Relaxed crystal structures

Ta2CS2 (R-3m), relaxed in optB86b-vdW:
{"group": "R-3m", "cell": {"a": 3.272, "c": 25.656}, "sites": [["Ta", "6c", 0, 0, 0.3794], ["C", "3a", 0, 0, 0], ["S", "6c", 0, 0, 0.224]]}

BaZnAl (Cmcm), relaxed in optB86b-vdW:
{"group": "Cmcm", "cell": {"a": 4.275, "b": 19.439, "c": 4.336}, "sites": [["Ba", "4c", 0, 0.1017, 0.25], ["Zn", "4c", 0, 0.3273, 0.25], ["Al", "4c", 0, 0.7495, 0.25]]}

Ca2Cu (Pnma), relaxed in optB86b-vdW:
{"group": "Pnma", "cell": {"a": 5.939, "b": 4.132, "c": 14.338}, "sites": [["Ca", "4c", 0.131, 0.25, 0.1655], ["Ca", "4c", 0.368, 0.25, 0.908], ["Cu", "4c", 0.387, 0.25, 0.5166]]}

Ca4MgN (Cmcm), relaxed in optB86b-vdW:
{"group": "Cmcm", "cell": {"a": 5.074, "b": 18.342, "c": 7.141}, "sites": [["Ca", "4a", 0, 0, 0], ["Ca", "4c", 0, 0.4124, 0.25], ["Ca", "8f", 0, 0.1821, 0.5173], ["Mg", "4c", 0, 0.6154, 0.25], ["N", "4c", 0, 0.9066, 0.25]]}

Ca4MgN (C2/m), relaxed in optB86b-vdW:
{"group": "C2/m", "cell": {"a": 12.073, "b": 3.616, "c": 8.722, "beta": 114}, "sites": [["Ca", "4i", 0.1647, 0, 0.2851], ["Ca", "4i", 0.596, 0, 0.9141], ["Mg", "2d", 0, 0.5, 0.5], ["N", "2a", 0, 0, 0]]}
